Relaxed structures from a DFT study of these cases:
- an N dangling bond (backed by three Ga) with added F near the interface of Al2O3 on GaN(0001)
- an N dangling bond (backed by three Ga) near the interface of Al2O3 on GaN(0001)

They can include metastable forms and reference structures, such as a clean host or a free molecule. Learned potentials proposed many of the starting structures, and made any amorphous part.

A periodic cell (Al52FGa75H3N75O79), relaxed in HSE06:
285
Lattice="11.4785 0 0 -0.4415 11.47 0 -0.3313 -0.3754 23.6772" pbc="T T T"
N 7.866 5.502 0.048
N 0.791 10.091 0.033
N 8.737 2.459 0.117
N 2.522 4.01 0.085
N 10.958 4.788 0.134
N 6.535 0.179 0.238
N 0.335 1.692 0.199
N 4.744 6.271 0.171
N 6.953 8.563 0.157
N 3.899 9.367 0.187
N 10.04 7.836 0.282
N 9.152 10.894 0.281
N 1.695 7.045 0.393
Ga 5.157 1.492 0.675
Ga 2.16 2.192 0.704
Ga 7.352 3.744 0.674
Ga 2.541 10.63 0.743
Ga 10.468 3.008 0.775
Ga 4.309 4.475 0.757
Ga 9.577 6.008 0.806
Ga 6.56 6.753 0.77
Ga 0.312 8.386 0.842
Ga 5.664 9.839 0.83
Ga 10.961 11.344 0.798
Ga 8.296 0.734 0.853
Ga 1.212 5.19 0.858
Ga 3.53 7.591 0.864
Ga 8.677 9.09 0.881
N 5.184 1.446 2.668
N 2.112 2.205 2.678
N 10.5 2.974 2.727
N 7.395 3.732 2.678
N 4.304 4.495 2.721
N 6.53 6.79 2.733
N 2.539 10.624 2.711
N 10.953 11.376 2.741
N 8.288 0.694 2.78
N 1.225 5.255 2.784
N 9.614 6.018 2.757
N 3.444 7.569 2.788
N 0.354 8.331 2.773
N 8.723 9.093 2.805
N 5.646 9.859 2.767
Ga 3.432 0.938 3.346
Ga 5.64 3.219 3.335
Ga 6.507 0.19 3.371
Ga 0.353 1.699 3.363
Ga 8.724 2.486 3.374
Ga 2.555 3.97 3.381
Ga 10.932 4.747 3.406
Ga 7.84 5.502 3.362
Ga 4.769 6.271 3.375
Ga 1.673 7.045 3.411
Ga 10.055 7.805 3.396
Ga 6.955 8.571 3.406
Ga 3.87 9.368 3.388
Ga 0.796 10.117 3.407
Ga 9.178 10.886 3.4
N 6.518 0.183 5.319
N 3.423 0.936 5.305
N 0.347 1.693 5.32
N 8.74 2.47 5.329
N 5.643 3.225 5.297
N 2.542 3.981 5.334
N 7.848 5.518 5.314
N 4.76 6.289 5.323
N 10.062 7.808 5.344
N 6.966 8.588 5.348
N 3.866 9.359 5.334
N 0.784 10.106 5.349
N 9.184 10.881 5.347
N 10.94 4.748 5.353
N 1.663 7.042 5.353
Ga 4.317 4.498 5.936
Ga 11.39 -0.084 5.995
Ga 8.288 0.682 5.964
Ga 5.186 1.448 5.951
Ga 2.103 2.198 5.981
Ga 10.507 2.96 5.985
Ga 7.406 3.738 5.954
Ga 1.224 5.258 5.996
Ga 9.608 6.024 5.973
Ga 6.532 6.796 5.956
Ga 3.433 7.568 5.96
Ga 0.343 8.322 5.994
Ga 8.745 9.092 5.977
Ga 5.636 9.871 5.964
Ga 2.544 10.631 5.981
N -0.074 -0.096 7.95
N 8.293 0.67 7.915
N 5.175 1.451 7.897
N 2.096 2.199 7.94
N 10.519 2.951 7.944
N 7.414 3.74 7.902
N 4.313 4.511 7.877
N 9.607 6.021 7.92
N 6.542 6.814 7.898
N 3.426 7.573 7.906
N 0.347 8.312 7.944
N 8.765 9.09 7.925
N 5.632 9.882 7.908
N 2.533 10.629 7.927
N 1.217 5.259 7.964
Ga 8.737 2.453 8.54
Ga 5.635 3.234 8.507
Ga 2.571 3.978 8.547
Ga 4.769 6.3 8.493
Ga 6.978 8.617 8.518
Ga 3.864 9.364 8.542
Ga 6.511 0.203 8.556
Ga 3.423 0.932 8.586
Ga 0.348 1.668 8.633
Ga 10.904 4.748 8.582
Ga 7.843 5.528 8.56
Ga 1.677 7.056 8.579
Ga 10.065 7.788 8.587
Ga 0.79 10.083 8.615
Ga 9.194 10.88 8.578
N 5.631 3.257 10.43
N 4.782 6.321 10.414
N 6.989 8.669 10.447
N 6.487 0.251 10.503
N 3.398 0.928 10.539
N 8.741 2.458 10.475
N 2.6 3.978 10.505
N 7.814 5.535 10.52
N 10.07 7.754 10.539
N 3.853 9.377 10.48
N 9.218 10.887 10.523
N 0.345 1.636 10.627
N 10.876 4.745 10.555
N 1.698 7.03 10.56
N 0.803 10.019 10.577
Ga 7.391 3.721 11.049
Ga 1.223 5.217 11.006
Ga 10.474 2.931 11.144
Ga 4.376 4.558 11.073
Ga 6.512 6.872 11.07
Ga 3.491 7.588 11.084
Ga 8.774 9.11 11.09
Ga 5.631 9.924 11.062
Ga 8.282 0.675 11.167
Ga 5.147 1.524 11.166
Ga 2.123 2.216 11.204
Ga 2.539 10.614 11.207
Ga 9.534 6.023 11.274
Ga 0.339 8.237 11.253
Ga -0.51 11.27 11.294
H 8.325 0.637 12.706
O 1.098 5.033 12.837
O 6.588 7.392 12.831
O 4.795 1.943 12.936
O 7.314 3.373 12.869
O 4.761 4.779 12.919
O 3.885 7.51 12.884
O 9.078 8.962 12.917
O 5.327 9.997 12.876
O 1.839 2.463 13.041
O 10.394 3.009 13.078
O 9.037 6.138 13.132
O -0.244 10.705 13.087
O 2.556 10.838 13.091
O 0.229 7.853 13.161
Al 5.6 3.309 13.742
Al 8.145 7.675 13.662
Al 0.51 3.592 13.79
Al 5.297 8.385 13.805
Al 8.721 2.907 13.881
Al 4.029 6.076 13.916
Al 0.837 6.379 13.94
Al 4.162 10.892 13.941
Al 10.571 9.203 14.065
Al 1.129 11.139 14.3
Al 2.84 2.401 14.526
O 8.655 1.334 14.743
O -0.287 5.236 14.828
O 2.428 6.205 14.76
O 6.969 8.626 14.845
Al 9.34 5.743 14.914
O 5.532 0.472 15.004
O 4.122 3.587 14.998
O 4.25 9.421 14.974
O 5.087 6.868 15.052
O 9.645 7.631 15.097
O 3.044 0.747 15.215
O 0.414 0.787 15.16
O 6.657 2.979 15.217
O 8.972 4.025 15.173
O 0.709 9.632 15.231
O 9.444 10.248 15.205
Al 10.143 0.502 15.36
O 1.356 3.142 15.354
Al 7.024 1.174 15.579
O 7.525 5.947 15.65
Al 7.966 9.641 15.93
Al 6.504 7.328 16.116
Al 7.465 4.224 16.282
Al 4.503 0.842 16.493
Al 2.418 6.49 16.511
O 7.262 11.097 16.544
Al 0.623 1.965 16.625
Al -0.166 5.059 16.633
Al 4.35 3.958 16.725
Al 4.065 9.16 16.663
O 10.328 1.425 16.836
O 2.577 8.219 16.843
O 9.724 5.827 16.939
O 0.749 6.48 16.913
Al 0.972 9.111 16.887
Al 9.616 7.611 17.019
O 7.969 8.279 17.072
O 6.153 1.436 17.193
O 3.82 2.364 17.283
O 5.328 8.059 17.34
O 5.927 4.516 17.364
O 3.24 5.216 17.408
O 10.765 8.905 17.43
O -0.028 3.536 17.489
O 3.975 10.758 17.455
O 8.511 3.82 17.763
Al 9.577 2.463 18.014
Al 7.156 0.369 18.063
O 1.502 1.389 18.107
O 1.542 9.863 18.472
O 8.5 1.192 18.747
Al 9.066 5.359 18.683
Al 3.303 2.326 18.969
O 9.69 7.219 18.975
Al 5.069 7.69 19.054
Al 10.267 9.306 19.112
Al 1.522 -0.01 19.207
Al 5.897 4.645 19.189
O 5.908 10.809 19.242
O 2.129 3.676 19.328
O -0.638 11.02 19.316
Al 0.311 3.473 19.372
O 10.725 4.965 19.395
Al 2.94 5.317 19.37
O 4.662 6.021 19.404
O 3.748 8.827 19.407
O 8.678 10.122 19.367
Al 4.091 10.663 19.354
O 10.565 2.201 19.5
O 1.685 6.649 19.478
O 3.387 0.608 19.598
Al 1.938 8.459 19.64
Al 9.858 0.51 19.679
O 4.814 3.278 19.666
O 7.544 5.204 19.702
Al -0.206 6.664 19.806
O 6.48 8.118 19.945
Al 7.104 9.704 19.873
O 0.099 8.493 20.078
O 1.554 -0.229 21.142
O 0.535 3.648 21.303
O 3.115 5.071 21.258
O 3.994 10.648 21.326
O 9.31 0.638 21.412
O 6.721 2.103 21.361
O 2.047 8.774 21.419
Al 5.229 2.961 21.549
O 5.815 4.785 21.539
O 10.658 6.29 21.501
O 3.401 2.289 21.554
O 8.96 3.854 21.593
Al 7.605 5.138 21.644
O 7.23 9.769 21.643
Al 3.16 0.466 21.669
O 7.982 6.934 21.736
O 4.81 7.652 21.747
O 10.019 9.271 21.743
Al 0.467 9.621 21.75
Al 8.335 2.139 21.905
Al 2.233 3.652 21.864
Al 10.601 4.522 21.925
Al 6.608 8.082 21.89
Al 4.477 5.9 21.98
Al 3.661 9.029 22.002
Al 9.597 7.534 22.129
Al 8.757 10.485 22.137
F 1.472 6.561 22.641
H 6.237 -0.227 22.896
H -0.015 1.296 22.857
N 3.091 0.514 23.656
N 5.254 2.875 23.662

A periodic cell (Al52FGa75H3N75O79, charge -1, net moment 1 μB), relaxed in HSE06:
285
Lattice="11.4785 0 0 -0.4415 11.47 0 -0.3313 -0.3754 23.6772" pbc="T T T"
N 0.789 10.11 0.042
N 8.761 2.47 0.135
N 2.557 3.985 0.114
N 7.89 5.513 0.071
N 6.545 0.194 0.248
N 0.346 1.702 0.213
N 10.972 4.78 0.164
N 4.765 6.278 0.178
N 6.954 8.579 0.175
N 3.911 9.389 0.193
N 10.041 7.85 0.298
N 9.155 10.905 0.294
N 1.696 7.102 0.559
Ga 5.163 1.505 0.671
Ga 2.17 2.203 0.712
Ga 7.376 3.753 0.675
Ga 2.544 10.644 0.739
Ga 10.489 3.026 0.789
Ga 4.317 4.479 0.758
Ga 1.247 5.236 0.803
Ga 9.61 6.005 0.805
Ga 6.578 6.761 0.777
Ga 3.525 7.6 0.83
Ga 0.319 8.399 0.846
Ga 5.669 9.855 0.838
Ga 10.966 11.362 0.799
Ga 8.307 0.753 0.86
Ga 8.682 9.1 0.893
N 5.19 1.456 2.672
N 2.12 2.207 2.693
N 10.509 2.981 2.747
N 7.406 3.74 2.688
N 4.318 4.503 2.73
N 6.541 6.799 2.744
N 2.545 10.635 2.713
N 10.957 11.389 2.749
N 8.293 0.704 2.791
N 1.238 5.259 2.783
N 9.626 6.028 2.768
N 3.462 7.581 2.784
N 0.347 8.355 2.797
N 8.725 9.105 2.819
N 5.652 9.873 2.777
Ga 3.439 0.947 3.348
Ga 5.649 3.229 3.336
Ga 6.513 0.202 3.373
Ga 0.361 1.709 3.369
Ga 8.735 2.497 3.378
Ga 2.559 3.982 3.371
Ga 10.953 4.759 3.398
Ga 7.854 5.511 3.361
Ga 4.777 6.281 3.369
Ga 1.679 7.053 3.383
Ga 10.058 7.814 3.401
Ga 6.959 8.581 3.409
Ga 3.874 9.376 3.382
Ga 0.8 10.131 3.411
Ga 9.185 10.896 3.403
N 6.523 0.191 5.326
N 3.43 0.942 5.312
N 0.353 1.699 5.331
N 8.745 2.477 5.338
N 5.649 3.231 5.302
N 2.549 3.987 5.336
N 7.855 5.525 5.32
N 4.766 6.297 5.326
N 1.67 7.052 5.346
N 3.871 9.367 5.336
N 10.947 4.756 5.357
N 10.065 7.815 5.354
N 6.97 8.596 5.356
N 0.79 10.117 5.357
N 9.19 10.889 5.354
Ga 4.321 4.506 5.931
Ga -0.083 -0.076 5.999
Ga 8.294 0.689 5.964
Ga 5.191 1.456 5.952
Ga 2.11 2.207 5.98
Ga 10.515 2.97 5.984
Ga 7.412 3.746 5.953
Ga 1.232 5.269 5.987
Ga 9.616 6.03 5.971
Ga 6.537 6.802 5.955
Ga 3.436 7.574 5.954
Ga 0.351 8.328 5.988
Ga 8.75 9.099 5.978
Ga 5.639 9.878 5.962
Ga 2.549 10.638 5.982
N 8.297 0.673 7.918
N 5.177 1.456 7.9
N 2.099 2.204 7.943
N 10.523 2.955 7.947
N 7.417 3.746 7.904
N 4.315 4.517 7.876
N 9.612 6.026 7.923
N 6.545 6.818 7.901
N 3.431 7.578 7.908
N 0.352 8.318 7.945
N 8.768 9.094 7.929
N 5.635 9.885 7.91
N 2.536 10.634 7.931
N -0.07 -0.091 7.956
N 1.221 5.265 7.964
Ga 8.74 2.458 8.538
Ga 5.636 3.241 8.503
Ga 2.573 3.984 8.546
Ga 4.772 6.303 8.493
Ga 6.982 8.621 8.516
Ga 3.866 9.369 8.542
Ga 6.514 0.207 8.551
Ga 3.424 0.937 8.587
Ga 0.352 1.673 8.634
Ga 10.909 4.752 8.58
Ga 7.848 5.533 8.559
Ga 1.68 7.06 8.578
Ga 10.071 7.792 8.587
Ga 0.795 10.087 8.617
Ga 9.198 10.882 8.579
N 5.629 3.264 10.426
N 4.785 6.32 10.418
N 6.992 8.671 10.447
N 6.488 0.251 10.495
N 3.398 0.931 10.54
N 8.739 2.46 10.473
N 2.6 3.981 10.507
N 7.819 5.537 10.519
N 10.075 7.755 10.541
N 3.854 9.382 10.484
N 9.221 10.885 10.524
N 0.345 1.638 10.63
N 10.877 4.746 10.553
N 1.701 7.033 10.562
N 0.808 10.021 10.581
Ga 7.389 3.724 11.046
Ga 1.223 5.221 11.007
Ga 10.471 2.932 11.144
Ga 4.374 4.558 11.08
Ga 6.518 6.874 11.068
Ga 3.494 7.592 11.083
Ga 8.777 9.109 11.094
Ga 5.635 9.927 11.058
Ga 8.283 0.675 11.159
Ga 5.152 1.526 11.156
Ga 2.123 2.219 11.21
Ga 2.54 10.621 11.215
Ga 9.538 6.022 11.277
Ga 0.342 8.24 11.26
Ga -0.508 11.271 11.297
H 8.317 0.621 12.695
O 1.085 5.037 12.835
O 6.598 7.383 12.83
O 4.806 1.932 12.92
O 7.295 3.381 12.862
O 4.73 4.766 12.939
O 3.897 7.518 12.881
O 9.081 8.953 12.919
O 5.343 9.998 12.874
O 1.829 2.469 13.042
O 10.372 3.007 13.074
O 9.046 6.13 13.135
O -0.245 10.697 13.086
O 2.556 10.849 13.105
O 0.233 7.854 13.167
Al 8.155 7.662 13.67
Al 5.578 3.294 13.751
Al 0.483 3.6 13.789
Al 5.315 8.382 13.806
Al 8.689 2.905 13.88
Al 4.028 6.09 13.916
Al 4.169 10.879 13.933
Al 0.831 6.377 13.95
Al 10.57 9.2 14.075
Al 1.114 11.15 14.319
Al 2.794 2.405 14.551
O 8.603 1.313 14.705
O -0.29 5.223 14.824
O 2.432 6.206 14.752
O 6.973 8.617 14.841
Al 9.345 5.732 14.928
O 5.468 0.491 15.01
O 4.113 3.532 15.035
O 4.263 9.417 14.967
O 0.372 0.8 15.133
O 5.091 6.869 15.052
O 9.65 7.626 15.099
O 6.653 2.977 15.207
O 8.959 4.017 15.169
O 0.695 9.639 15.241
O 9.427 10.249 15.2
Al 10.105 0.508 15.32
O 2.98 0.767 15.259
O 1.323 3.151 15.345
Al 6.98 1.166 15.567
O 7.526 5.947 15.644
Al 7.961 9.631 15.935
Al 6.507 7.326 16.122
Al 7.452 4.227 16.279
Al 4.443 0.866 16.523
Al 2.423 6.506 16.504
O 7.201 11.072 16.516
Al 0.568 1.967 16.619
Al -0.141 5.057 16.638
Al 4.066 9.171 16.657
O 10.253 1.463 16.772
Al 4.328 3.937 16.764
O 2.581 8.234 16.827
O 9.736 5.806 16.931
O 0.743 6.515 16.861
Al 0.964 9.105 16.9
Al 9.625 7.595 17.035
O 7.971 8.263 17.066
O 6.121 1.439 17.18
O 5.331 8.079 17.337
O 3.792 2.368 17.39
O 5.923 4.514 17.36
O 3.235 5.231 17.398
O 10.752 8.915 17.435
O -0.001 3.539 17.477
O 3.956 10.76 17.455
O 8.489 3.819 17.758
Al 7.092 0.335 18.039
Al 9.483 2.419 17.995
O 1.36 1.351 18.096
O 1.535 9.855 18.486
O 8.443 1.132 18.722
Al 9.118 5.329 18.699
O 9.714 7.197 18.947
Al 3.43 2.388 19.15
Al 5.071 7.704 19.053
Al 10.257 9.296 19.127
Al 1.492 -0.009 19.206
Al 5.953 4.675 19.193
O 5.867 10.799 19.246
O 2.161 3.688 19.334
O 10.477 2.174 19.431
Al 0.327 3.354 19.355
O 10.791 4.935 19.409
Al 2.955 5.333 19.371
O 4.697 6.028 19.364
O 3.729 8.818 19.418
O 8.655 10.1 19.359
Al 4.049 10.655 19.359
O -0.663 11 19.356
O 1.691 6.652 19.46
O 3.363 0.615 19.584
Al 9.822 0.493 19.672
O 4.932 3.287 19.696
O 7.597 5.214 19.706
Al 1.925 8.448 19.666
Al -0.203 6.65 19.828
Al 7.083 9.723 19.893
O 6.47 8.136 19.954
O 0.094 8.489 20.091
O 1.57 -0.27 21.14
O 0.485 3.28 21.242
O 3.237 5.047 21.213
O 3.953 10.64 21.317
O 9.305 0.642 21.41
O 6.768 2.142 21.402
O 3.408 2.322 21.485
O 10.547 6.322 21.457
O 2.024 8.679 21.475
Al 5.269 2.997 21.585
O 9.043 3.882 21.618
O 5.883 4.815 21.556
Al 3.144 0.496 21.666
Al 7.68 5.147 21.659
O 7.217 9.791 21.659
O 7.954 6.961 21.759
O 4.811 7.662 21.758
O 10.006 9.284 21.751
Al 0.461 9.606 21.764
Al 8.395 2.186 21.917
Al 2.133 3.766 21.869
Al 10.789 4.535 21.925
Al 6.596 8.101 21.907
Al 4.53 5.9 21.991
Al 3.644 9.024 22.012
Al 9.566 7.556 22.147
Al 8.753 10.502 22.15
F 1.062 5.32 22.205
H 6.256 -0.212 22.907
H 0.004 1.343 22.87
N 3.1 0.527 23.652
N 5.274 2.888 23.67

A periodic cell (Al52FGa75H3N75O79, charge -2), relaxed in HSE06:
285
Lattice="11.4785 0 0 -0.4415 11.47 0 -0.3313 -0.3754 23.6772" pbc="T T T"
N 0.79 10.122 0.05
N 8.764 2.477 0.141
N 2.549 4.01 0.056
N 10.99 4.788 0.114
N 7.9 5.522 0.077
N 0.345 1.706 0.211
N 4.776 6.293 0.204
N 6.955 8.591 0.19
N 3.911 9.402 0.209
N 6.546 0.202 0.26
N 10.043 7.865 0.319
N 9.155 10.912 0.306
N 1.7 7.115 0.453
Ga 5.164 1.515 0.67
Ga 2.163 2.239 0.69
Ga 7.379 3.765 0.676
Ga 4.3 4.496 0.74
Ga 1.266 5.332 0.743
Ga 2.54 10.652 0.743
Ga 10.507 3.049 0.773
Ga 9.637 6.011 0.788
Ga 6.579 6.77 0.789
Ga 3.439 7.587 0.819
Ga 0.386 8.345 0.827
Ga 10.975 11.362 0.8
Ga 8.31 0.761 0.867
Ga 8.69 9.103 0.908
Ga 5.661 9.857 0.851
N 5.193 1.466 2.674
N 2.125 2.218 2.682
N 10.51 2.992 2.74
N 7.407 3.748 2.691
N 4.318 4.511 2.723
N 2.546 10.647 2.721
N 8.296 0.715 2.8
N 1.237 5.253 2.767
N 9.635 6.034 2.763
N 6.553 6.807 2.757
N 3.489 7.597 2.805
N 0.334 8.38 2.813
N 8.722 9.116 2.835
N 5.656 9.886 2.791
N 10.957 11.404 2.753
Ga 3.438 0.958 3.34
Ga 5.647 3.242 3.328
Ga 1.683 7.064 3.3
Ga 6.515 0.213 3.374
Ga 0.365 1.723 3.356
Ga 8.741 2.509 3.372
Ga 2.554 3.998 3.356
Ga 10.967 4.769 3.385
Ga 7.867 5.52 3.356
Ga 4.779 6.294 3.361
Ga 10.068 7.824 3.394
Ga 6.959 8.59 3.414
Ga 3.876 9.38 3.383
Ga 0.797 10.136 3.407
Ga 9.19 10.906 3.404
N 6.526 0.199 5.333
N 3.432 0.952 5.313
N 0.357 1.708 5.328
N 8.749 2.485 5.34
N 5.652 3.238 5.303
N 2.553 3.993 5.334
N 7.86 5.53 5.322
N 4.774 6.3 5.331
N 1.673 7.058 5.322
N 3.874 9.38 5.346
N 10.949 4.762 5.357
N 10.064 7.821 5.359
N 6.972 8.603 5.366
N 0.793 10.129 5.364
N 9.193 10.897 5.361
Ga 5.192 1.464 5.948
Ga 7.415 3.753 5.948
Ga 4.322 4.513 5.925
Ga 3.432 7.578 5.932
Ga -0.078 -0.068 5.996
Ga 8.298 0.697 5.962
Ga 2.112 2.217 5.974
Ga 10.52 2.979 5.977
Ga 1.238 5.284 5.966
Ga 9.621 6.036 5.966
Ga 6.539 6.806 5.952
Ga 0.36 8.329 5.967
Ga 8.754 9.104 5.976
Ga 5.639 9.884 5.963
Ga 2.551 10.647 5.979
N 8.3 0.678 7.922
N 5.178 1.461 7.902
N 2.101 2.209 7.944
N 10.526 2.96 7.947
N 7.419 3.75 7.905
N 4.317 4.521 7.877
N 9.615 6.03 7.925
N 6.548 6.822 7.905
N 3.433 7.583 7.903
N 0.355 8.323 7.941
N 8.772 9.1 7.934
N 5.638 9.89 7.916
N 2.538 10.64 7.935
N -0.068 -0.086 7.96
N 1.224 5.271 7.959
Ga 6.516 0.212 8.549
Ga 8.743 2.464 8.534
Ga 5.638 3.247 8.499
Ga 2.574 3.99 8.539
Ga 4.773 6.308 8.487
Ga 6.986 8.625 8.514
Ga 3.867 9.372 8.537
Ga 3.425 0.941 8.585
Ga 0.354 1.678 8.632
Ga 10.915 4.757 8.573
Ga 7.852 5.537 8.556
Ga 1.683 7.065 8.568
Ga 10.076 7.797 8.582
Ga 0.796 10.09 8.614
Ga 9.202 10.887 8.578
N 5.63 3.267 10.426
N 4.788 6.321 10.418
N 6.996 8.673 10.45
N 6.49 0.254 10.497
N 3.398 0.932 10.543
N 8.74 2.463 10.472
N 2.601 3.984 10.507
N 7.822 5.538 10.52
N 10.078 7.756 10.542
N 3.856 9.385 10.485
N 9.225 10.887 10.528
N 0.346 1.641 10.632
N 10.88 4.747 10.553
N 1.704 7.036 10.561
N 0.809 10.023 10.587
Ga 7.39 3.726 11.045
Ga 1.225 5.224 11.005
Ga 10.472 2.934 11.143
Ga 4.375 4.559 11.079
Ga 6.522 6.875 11.065
Ga 3.497 7.593 11.08
Ga 8.781 9.11 11.097
Ga 5.638 9.928 11.054
Ga 8.285 0.678 11.156
Ga 5.153 1.529 11.153
Ga 2.124 2.223 11.208
Ga 2.541 10.624 11.22
Ga 9.543 6.022 11.276
Ga 0.345 8.239 11.26
Ga -0.505 11.273 11.303
H 8.324 0.627 12.692
O 1.083 5.041 12.834
O 6.609 7.377 12.83
O 4.804 1.932 12.916
O 7.29 3.38 12.861
O 4.721 4.758 12.947
O 3.906 7.519 12.879
O 9.088 8.951 12.924
O 5.354 9.992 12.874
O 1.826 2.467 13.042
O 10.368 3.002 13.075
O 9.055 6.124 13.139
O -0.243 10.707 13.1
O 2.559 10.846 13.118
O 0.237 7.854 13.17
Al 8.166 7.655 13.675
Al 5.571 3.288 13.756
Al 0.477 3.604 13.788
Al 5.329 8.375 13.807
Al 8.681 2.899 13.882
Al 4.032 6.092 13.915
Al 4.176 10.863 13.933
Al 0.833 6.378 13.958
Al 10.575 9.198 14.086
Al 1.112 11.146 14.342
Al 2.783 2.4 14.555
O 8.593 1.302 14.701
O -0.286 5.215 14.824
O 2.44 6.199 14.751
O 6.983 8.607 14.843
Al 9.349 5.722 14.937
O 5.449 0.495 15.008
O 5.099 6.862 15.05
O 4.277 9.408 14.968
O 4.112 3.505 15.055
O 9.651 7.618 15.106
O 0.371 0.787 15.173
O 6.656 2.97 15.201
O 8.953 4.01 15.169
O 0.689 9.623 15.248
O 9.428 10.252 15.211
Al 10.101 0.513 15.33
O 2.961 0.768 15.28
O 1.314 3.145 15.338
Al 6.968 1.158 15.559
O 7.531 5.942 15.648
Al 7.968 9.616 15.942
Al 6.511 7.319 16.128
Al 7.443 4.225 16.28
Al 4.427 0.872 16.534
Al 2.432 6.51 16.504
O 7.176 11.051 16.5
Al 0.553 1.994 16.64
Al -0.118 5.075 16.64
Al 4.074 9.172 16.662
O 10.229 1.519 16.753
Al 4.309 3.922 16.788
O 0.737 6.567 16.809
O 2.593 8.235 16.821
O 9.749 5.784 16.936
Al 0.951 9.064 16.904
Al 9.626 7.574 17.059
O 7.973 8.247 17.071
O 6.114 1.437 17.172
O 5.338 8.077 17.334
O 3.777 2.359 17.436
O 5.913 4.51 17.355
O 3.207 5.216 17.4
O 10.736 8.909 17.447
O 0.063 3.578 17.49
O 3.962 10.761 17.451
O 8.471 3.816 17.761
Al 7.054 0.299 18.023
Al 9.405 2.387 18.003
O 1.288 1.399 18.168
O 1.516 9.85 18.479
O 8.41 1.08 18.708
Al 9.138 5.307 18.726
O 9.733 7.154 18.947
Al 5.07 7.704 19.054
Al 10.262 9.287 19.147
Al 1.483 -0.01 19.224
Al 3.467 2.385 19.228
Al 5.965 4.687 19.197
O 5.853 10.777 19.246
Al 0.344 3.261 19.349
O 4.699 6.026 19.339
O 10.415 2.164 19.409
O 2.179 3.685 19.405
Al 2.959 5.338 19.398
O 1.691 6.652 19.442
O 3.721 8.81 19.392
O 8.65 10.077 19.357
Al 4.037 10.639 19.368
O -0.674 10.994 19.362
O 10.797 4.881 19.483
O 3.35 0.59 19.56
Al 9.802 0.474 19.675
O 4.975 3.288 19.702
O 7.606 5.222 19.707
Al 1.918 8.446 19.669
Al -0.197 6.62 19.883
Al 7.08 9.717 19.906
O 6.465 8.133 19.958
O 0.091 8.47 20.103
O 1.569 -0.276 21.141
O 0.465 3.108 21.242
O 3.28 5.035 21.222
O 3.952 10.63 21.315
O 9.289 0.631 21.408
O 6.758 2.106 21.412
O 3.433 2.295 21.429
O 10.478 6.311 21.466
O 2.032 8.696 21.459
Al 5.286 3.004 21.599
O 9.018 3.86 21.601
O 5.898 4.823 21.563
Al 3.143 0.479 21.678
Al 7.689 5.161 21.677
O 7.212 9.796 21.667
Al 2.114 3.74 21.793
Al 10.782 4.484 21.848
O 7.938 6.976 21.772
O 4.806 7.664 21.76
O 10.001 9.287 21.752
Al 0.467 9.598 21.79
Al 8.384 2.175 21.926
F 1.013 5.241 21.887
Al 6.585 8.109 21.929
Al 4.537 5.902 22.031
Al 3.637 9.02 22.039
Al 9.555 7.562 22.178
Al 8.75 10.5 22.166
H 6.26 -0.207 22.919
H 0.008 1.361 22.867
N 3.1 0.544 23.65
N 5.273 2.898 23.667
